Relaxed structures from a DFT study of interstitial H near the interface of Al2O3 on Al0.25Ga0.75N(0001)

They can include metastable forms and reference structures, such as a clean host or a free molecule. Learned potentials proposed many of the starting structures, and made any amorphous part.

A periodic cell (Al142Ga112H9N150O158, charge -1), relaxed in HSE06:
571
Lattice="11.037 11.47 0 -11.92 11.47 0 -0.3357 -0.4538 23.5157" pbc="T T T"
N -8.441 12.347 0.034
N 3.049 12.352 0.022
N 2.516 4.001 0.131
N -0.536 4.798 0.132
N -3.64 5.498 0.084
N 0.795 10.09 0.067
N -6.363 14.641 0.065
N 5.141 14.649 0.062
N 2.105 15.463 0.143
N -0.97 16.262 0.065
N -4.091 16.959 0.069
N 0.345 21.555 0.075
N 0.349 1.682 0.212
N 4.693 6.29 0.23
N -4.568 8.594 0.191
N 6.909 8.59 0.186
N -7.547 9.322 0.25
N -0.085 13.15 0.204
N -3.205 13.867 0.154
N 8.282 13.872 0.172
N 4.266 17.758 0.217
N 1.724 7.084 0.295
N -1.448 7.847 0.338
N 3.94 9.326 0.257
N -2.373 10.922 0.331
N 9.101 10.924 0.335
N -5.396 11.632 0.325
N 6.088 11.633 0.327
N 1.284 18.547 0.279
N -1.901 19.314 0.334
Al -6.758 12.922 0.739
Al 4.728 12.929 0.736
Ga -9.744 13.648 0.73
Ga 1.737 13.647 0.729
Ga -1.445 14.488 0.723
Ga -4.581 15.187 0.682
Ga 6.906 15.192 0.702
Ga -1.004 3.008 0.765
Ga 1.214 5.258 0.816
Ga -1.915 6.004 0.821
Ga -4.947 6.766 0.787
Ga -8.927 10.615 0.763
Ga 2.561 10.623 0.76
Ga -0.53 11.344 0.804
Ga -7.612 15.931 0.779
Ga 3.882 15.933 0.782
Ga 0.764 16.714 0.78
Ga -2.349 17.451 0.774
Ga -5.385 18.226 0.779
Al 3.033 19.038 0.846
Ga -0.103 19.811 0.847
Ga -0.975 22.807 0.81
Al 3.476 7.576 0.861
Ga 0.346 8.357 0.86
Ga -2.823 9.099 0.903
Ga 8.652 9.091 0.9
Al -5.829 9.834 0.857
Al 5.657 9.833 0.863
Al -3.645 12.192 0.881
Al 7.834 12.19 0.89
N -0.968 2.973 2.718
N 4.305 4.49 2.739
N -4.961 6.8 2.743
N 6.514 6.798 2.739
N 3.389 7.564 2.747
N -5.828 9.89 2.746
N -8.937 10.666 2.724
N 2.544 10.669 2.725
N -6.758 12.861 2.682
N 4.723 12.863 2.682
N -9.775 13.64 2.707
N 1.707 13.636 2.705
N -1.411 14.439 2.692
N -4.532 15.194 2.688
N 6.953 15.198 2.701
N 3.873 15.96 2.74
N 0.791 16.768 2.746
N -2.314 17.477 2.747
N 2.95 19.029 2.734
N 1.232 5.305 2.77
N -1.872 6.016 2.775
N 0.385 8.31 2.802
N -2.761 9.092 2.821
N 8.713 9.091 2.818
N 5.651 9.891 2.751
N -0.537 11.37 2.751
N 10.939 11.372 2.753
N -3.686 12.151 2.761
N 7.791 12.155 2.768
N -0.058 19.774 2.791
Ga -7.619 9.365 3.343
Al -5.424 11.652 3.337
Al 6.054 11.652 3.342
Al -8.486 12.399 3.337
Al 2.995 12.4 3.34
Ga -0.085 13.17 3.346
Ga -3.189 13.947 3.342
Ga -6.288 14.663 3.32
Ga 5.193 14.662 3.326
Ga 2.1 15.446 3.337
Ga -4.092 16.971 3.346
Ga 0.359 1.697 3.358
Ga 2.541 3.976 3.351
Ga -0.535 4.75 3.389
Ga -3.653 5.505 3.364
Ga 4.746 6.284 3.353
Al 1.674 7.047 3.384
Ga -1.417 7.81 3.389
Ga -4.533 8.581 3.406
Ga 6.943 8.577 3.404
Ga 3.86 9.368 3.353
Ga 0.802 10.119 3.401
Ga -2.321 10.892 3.392
Ga 9.155 10.889 3.391
Ga 8.288 13.946 3.36
Ga -0.977 16.215 3.365
Ga 4.306 17.755 3.352
Al 1.232 18.509 3.362
Ga -1.862 19.268 3.367
Ga 0.357 21.582 3.391
N -5.399 11.648 5.239
N 6.077 11.648 5.245
N 0.309 1.723 5.316
N -2.697 2.476 5.32
N 2.539 3.978 5.303
N -0.553 4.709 5.349
N -3.667 5.545 5.319
N -6.682 6.315 5.309
N 4.791 6.316 5.312
N 1.662 7.037 5.283
N -1.444 7.84 5.341
N -7.64 9.388 5.294
N 3.836 9.388 5.305
N -10.657 10.129 5.336
N 0.824 10.129 5.35
N -2.306 10.84 5.348
N 9.169 10.841 5.342
N -8.519 12.369 5.254
N 2.961 12.366 5.259
N -0.131 13.191 5.308
N -3.138 13.945 5.305
N -6.279 14.685 5.28
N 5.204 14.682 5.285
N 2.103 15.444 5.292
N -0.994 16.174 5.33
N -4.111 17.013 5.306
N 1.224 18.503 5.262
N -1.889 19.307 5.321
N -4.49 8.564 5.358
N 6.983 8.562 5.355
Ga 2.093 2.193 5.944
Al -0.976 2.959 5.95
Ga -4.064 3.734 5.921
Ga 4.318 4.508 5.889
Ga -1.874 6.028 5.928
Al -4.948 6.808 5.91
Al 6.529 6.805 5.905
Ga -8.05 7.582 5.904
Ga 3.428 7.583 5.92
Ga 0.348 8.33 5.945
Al -2.744 9.088 5.933
Al 8.732 9.086 5.918
Ga -5.847 9.87 5.909
Ga 5.629 9.868 5.916
Al -8.93 10.631 5.914
Al 2.55 10.632 5.931
Ga 7.843 12.15 5.927
Ga -3.634 12.153 5.921
Ga -6.745 12.899 5.895
Ga 4.732 12.898 5.903
Ga 1.651 13.662 5.942
Al -1.418 14.427 5.938
Ga -4.505 15.202 5.909
Ga 3.877 15.976 5.885
Ga 0.781 16.721 5.935
Ga -2.315 17.494 5.908
Ga -0.095 19.796 5.917
Ga -0.093 -0.081 5.957
Ga 1.222 5.256 5.958
Ga -0.531 11.393 5.965
N 4.27 4.5 7.83
N -4.939 6.81 7.798
N 6.535 6.808 7.794
N -2.719 9.102 7.83
N 8.755 9.105 7.811
N -8.907 10.609 7.813
N 2.571 10.608 7.833
N -6.757 12.917 7.845
N -1.42 14.373 7.849
N 3.834 15.968 7.826
N -0.058 -0.048 7.913
N 2.058 2.232 7.921
N -0.978 2.91 7.861
N -4.038 3.703 7.874
N 1.255 5.232 7.935
N -1.856 6.015 7.87
N -8.037 7.625 7.854
N 3.436 7.625 7.874
N 0.355 8.318 7.895
N -5.887 9.88 7.856
N 5.586 9.878 7.864
N -0.494 11.423 7.926
N -3.631 12.178 7.882
N 7.845 12.177 7.887
N 4.718 12.917 7.855
N 1.616 13.697 7.922
N -4.479 15.168 7.864
N 0.818 16.695 7.908
N -2.294 17.483 7.85
N -0.084 19.789 7.861
Ga -6.716 6.301 8.408
Ga 4.761 6.3 8.417
Ga -4.512 8.622 8.437
Ga 6.97 8.622 8.431
Ga -6.293 14.708 8.43
Ga 5.187 14.707 8.438
Al 0.33 1.69 8.539
Al -2.727 2.451 8.461
Al 2.574 3.973 8.481
Ga -0.566 4.722 8.511
Ga -3.633 5.527 8.469
Ga 1.688 7.058 8.522
Ga -1.414 7.797 8.511
Al -7.617 9.381 8.456
Al 3.861 9.379 8.479
Ga -10.666 10.097 8.519
Ga 0.814 10.098 8.545
Ga -2.28 10.891 8.503
Ga 9.197 10.884 8.502
Ga -5.414 11.666 8.496
Ga 6.06 11.665 8.504
Ga -8.523 12.393 8.496
Ga 2.954 12.395 8.515
Al -3.166 13.92 8.461
Al 2.137 15.44 8.469
Ga -1.002 16.185 8.486
Ga -4.073 16.993 8.451
Ga 1.245 18.525 8.482
Ga -1.854 19.275 8.478
Al -0.112 13.165 8.55
N -2.697 2.474 10.344
N -6.698 6.281 10.328
N 4.777 6.278 10.339
N -3.138 13.942 10.348
N 2.655 3.982 10.392
N -3.66 5.542 10.418
N -4.531 8.705 10.371
N 6.953 8.704 10.361
N -7.615 9.417 10.351
N 3.862 9.413 10.379
N -2.255 10.889 10.449
N 9.22 10.881 10.449
N -6.321 14.743 10.363
N 5.167 14.743 10.374
N 2.225 15.448 10.376
N -1.019 16.163 10.45
N -4.092 17.006 10.397
N 1.271 18.502 10.444
N -1.836 19.254 10.412
N 0.302 1.683 10.487
N -0.594 4.704 10.484
N 1.712 7.033 10.5
N -1.405 7.764 10.458
N 0.859 10.048 10.511
N -10.619 10.052 10.478
N -5.451 11.681 10.457
N 6.022 11.681 10.464
N -8.552 12.364 10.46
N 2.925 12.367 10.486
N -0.142 13.163 10.509
Ga -4.07 3.72 10.914
Ga 1.244 5.204 10.904
Ga 6.522 6.869 10.935
Ga -4.518 15.19 10.901
Ga 0.812 16.677 10.867
Al -1.016 2.935 11.042
Al 4.386 4.562 10.991
Ga -4.967 6.873 10.959
Ga -7.975 7.601 10.957
Ga 3.519 7.598 11.006
Ga -2.721 9.114 11.001
Ga 8.762 9.101 11.017
Al -5.88 9.914 10.982
Al 5.608 9.908 10.986
Ga -6.796 12.982 11.007
Ga 4.682 12.988 11.031
Al 3.947 16.036 10.981
Ga 2.082 2.228 11.052
Al -8.92 10.603 11.089
Al 2.562 10.606 11.123
Ga -3.633 12.161 11.071
Ga 7.847 12.157 11.056
Ga 1.642 13.712 11.075
Al -1.467 14.419 11.069
Ga -2.337 17.497 11.1
Ga -0.079 19.731 11.115
Ga -1.933 6.016 11.175
Ga 0.352 8.259 11.159
Ga -11.971 11.281 11.18
Ga -0.493 11.294 11.191
H -3.598 12.145 12.612
H 7.879 12.188 12.594
O 1.179 4.994 12.734
O 6.622 7.345 12.692
O -4.861 7.365 12.721
O -6.146 9.916 12.72
O 5.362 9.908 12.725
O -4.641 14.802 12.717
O 6.89 14.847 12.746
O 4.303 16.242 12.748
O 0.785 16.481 12.691
O -7.584 7.487 12.759
O 3.944 7.476 12.806
O -2.387 8.97 12.822
O -7.208 13.461 12.823
O 4.286 13.51 12.845
O -7.18 16.216 12.762
O -2.843 20.403 12.835
O -1.072 2.989 12.869
O -8.882 10.785 12.877
O 2.612 10.794 12.922
O -1.554 14.51 12.903
O -2.745 17.644 12.903
O 1.851 2.41 12.973
O -2.469 6.126 13.008
O -0.218 10.735 12.995
O 1.422 13.917 12.993
O -0.115 19.364 12.992
O -0.663 22.197 12.981
O 0.259 7.877 13.061
Al -3.305 7.665 13.559
Al -6.268 14.815 13.614
Al 5.243 14.863 13.624
Al -3.767 19.064 13.551
Al -2.724 2.87 13.743
Al 0.514 3.57 13.672
Al -6.144 8.307 13.685
Al 5.405 8.296 13.719
Al 0.068 15.093 13.687
Al 4.08 6.046 13.836
Al 0.873 6.377 13.802
Al -7.324 10.741 13.826
Al 4.192 10.708 13.825
Al -3.237 14.42 13.778
Al 3.565 17.523 13.791
Al 0.431 17.86 13.754
Al -0.886 9.214 13.954
Al -8.622 13.584 13.951
Al 2.87 13.646 13.987
Al -1.309 20.629 13.956
Al -10.335 11.152 14.178
Al 1.141 11.174 14.216
O -0.732 16.722 14.524
O -0.359 5.359 14.586
O 8.25 12.775 14.61
O 1.989 17.658 14.647
O 2.469 6.185 14.654
O 6.972 8.649 14.739
O -3.228 12.849 14.661
Al -2.439 17.273 14.687
Al -2.138 5.719 14.792
O -4.499 8.58 14.752
O -6.367 11.856 14.816
O 5.09 11.875 14.812
O -7.844 14.942 14.824
O 3.708 15.008 14.847
H -4.057 17.954 14.805
O 5.285 6.699 14.933
O -6.359 6.795 14.906
O -7.225 9.307 14.857
O 4.264 9.28 14.859
O -3.235 15.697 14.95
O -2.457 3.973 15.046
O -1.874 7.617 14.989
O -8.803 12.106 14.959
O 2.636 12.188 15.012
O -1.954 19.136 14.953
O 0.467 0.827 15.066
O 0.754 9.654 15.136
O -2.002 10.23 15.103
O 9.514 10.25 15.07
O -0.014 12.27 15.091
O -5.294 14.37 15.077
O 6.249 14.396 15.078
O 0.355 21.142 15.131
Al 9.749 11.961 15.232
Al -1.769 11.958 15.285
O 0.852 3.371 15.409
Al -4.888 12.572 15.445
Al 6.597 12.573 15.426
O 0.419 14.811 15.422
O -3.949 5.868 15.535
Al -3.459 9.563 15.838
Al 8.035 9.633 15.766
Al -4.956 7.255 16.005
Al 6.665 7.272 16.114
Al -3.981 4.154 16.176
Al -0.114 4.766 16.328
Al -4.587 15.585 16.301
Al -0.535 16.224 16.348
Al 2.358 6.366 16.419
O -4.181 11.037 16.409
O 7.281 11.065 16.386
Al -7.412 12.19 16.354
Al 4.058 12.238 16.351
Al 1.926 17.839 16.417
Al -7.43 9.023 16.544
Al 0.553 1.949 16.573
Al 4.059 9.049 16.555
Al 0.108 13.409 16.583
Al -7.736 15.231 16.568
Al 3.899 15.339 16.591
O -2.131 17.179 16.601
O -8.943 8.113 16.74
O 2.545 8.11 16.739
O -1.169 1.319 16.763
O -1.729 5.702 16.821
O 0.72 6.214 16.805
Al 0.998 9.1 16.782
O -1.618 12.794 16.804
O 0.3 17.657 16.827
Al -2.12 18.968 16.81
Al 0.592 20.615 16.778
Al -1.825 7.484 16.906
O -3.755 19.752 16.866
O -3.483 8.19 16.974
O -5.797 12.772 17.042
O 5.697 12.818 17.027
O -4.622 17.325 16.964
O -8.212 13.638 17.138
O -6.161 7.942 17.229
O 5.363 8.034 17.223
O 3.371 13.746 17.15
O 5.483 15.894 17.227
O 3.184 5.073 17.279
O -0.672 8.789 17.309
O -7.541 10.637 17.302
O 3.944 10.675 17.294
O -6.181 15.539 17.268
O 2.819 16.594 17.287
O -1.051 20.286 17.329
O -0.203 3.44 17.558
O -0.631 14.907 17.581
O -3.435 15.162 17.626
O -2.996 3.718 17.662
Al -1.881 2.396 17.945
Al -4.753 11.764 17.942
Al 6.709 11.767 17.917
O 1.055 12.799 18.026
Al -2.296 13.907 17.998
O -10.464 12.813 18.055
Al -3.317 16.939 18.203
O -9.909 9.818 18.395
O 1.565 9.801 18.373
Al -2.403 5.254 18.56
O 8.036 12.577 18.639
O -3.441 12.595 18.668
O -2.234 18.438 18.732
Al -8.689 13.683 18.847
Al 2.872 13.707 18.846
O -1.761 7.124 18.866
Al 5.074 7.568 18.912
Al -6.43 7.577 18.952
Al -1.21 9.211 18.984
Al -6.129 15.956 19.008
Al 5.449 16.014 19.049
Al -1.63 20.742 18.951
O -5.593 10.701 19.086
O 5.898 10.711 19.079
Al -10.407 11.391 19.136
Al 1.072 11.384 19.115
O 2.081 3.59 19.241
O 4.606 5.907 19.25
O -2.811 10.019 19.216
O 8.679 10.019 19.233
Al -7.42 10.551 19.219
Al 4.079 10.557 19.21
O -0.641 10.915 19.206
O 1.711 15.049 19.236
O -1.089 22.431 19.202
Al 0.257 3.367 19.345
Al 2.891 5.219 19.253
O 1.654 6.562 19.345
O -7.757 8.715 19.287
O 3.741 8.717 19.264
Al 2.463 16.702 19.256
O 4.199 17.377 19.308
O 1.233 18.036 19.338
Al -0.108 14.782 19.369
O -0.965 2.089 19.486
O -0.848 4.854 19.504
Al 1.94 8.363 19.53
O -8.55 11.978 19.492
O 2.965 11.99 19.48
O -1.351 13.513 19.492
O 4.391 14.642 19.544
Al 1.459 19.82 19.528
O -3.955 5.121 19.582
Al -2.083 11.868 19.568
Al 9.381 11.884 19.579
O -7.204 14.628 19.588
O -4.521 16.535 19.578
Al -0.203 6.582 19.709
Al -4.386 9.604 19.729
Al 7.096 9.607 19.728
O -1.087 16.239 19.677
Al -0.691 17.979 19.669
O -5.006 8.014 19.817
O 6.48 8.015 19.804
O -0.388 19.869 19.926
O 0.108 8.43 19.968
O -10.365 11.113 21.045
O 1.151 11.113 21.025
O 0.519 3.526 21.232
O 3.01 5.051 21.186
O -7.523 10.516 21.201
O 3.982 10.512 21.193
O 6.275 13.457 21.249
O 2.59 16.499 21.192
O -9.476 8.577 21.343
O 2.04 8.573 21.349
O -2.653 11.993 21.293
O 8.834 12 21.303
O -5.241 13.454 21.253
O 0.14 14.829 21.292
O 2.999 13.658 21.44
Al -6.727 14.315 21.445
Al 4.795 14.319 21.431
O 5.345 16.146 21.443
O -2.558 3.771 21.494
Al -3.901 5.047 21.525
O -0.684 6.289 21.471
O -4.26 9.67 21.5
O 7.218 9.667 21.499
O -8.563 13.654 21.462
O -3.01 15.221 21.462
O -6.179 16.128 21.474
Al -4.362 16.484 21.463
O -1.127 17.794 21.469
O -3.479 6.843 21.616
O -6.678 7.547 21.607
O 4.809 7.537 21.603
O -1.473 9.194 21.631
Al 0.467 9.513 21.63
Al -8.763 11.83 21.569
Al 2.75 11.834 21.552
Al -1.303 15.915 21.573
O -3.927 18.295 21.591
O -1.916 20.668 21.644
Al -0.005 20.973 21.641
Al -0.904 4.469 21.731
Al 2.215 3.555 21.757
Al -4.877 7.991 21.76
Al 6.609 7.975 21.75
Al -3.611 13.512 21.768
Al 7.887 13.511 21.796
Al 1.813 14.992 21.774
Al 4.441 5.799 21.883
Al -7.844 8.905 21.893
Al 3.663 8.906 21.902
Al 4.012 17.271 21.865
Al -1.871 7.462 22.028
Al -2.749 10.395 22.026
Al 8.727 10.391 22.03
Al -2.322 18.921 22.022
H 0.007 1.208 22.708
H -0.413 12.694 22.7
H 1.363 6.654 22.791
H -5.706 11.167 22.816
H 5.782 11.16 22.819
H 0.908 18.121 22.776
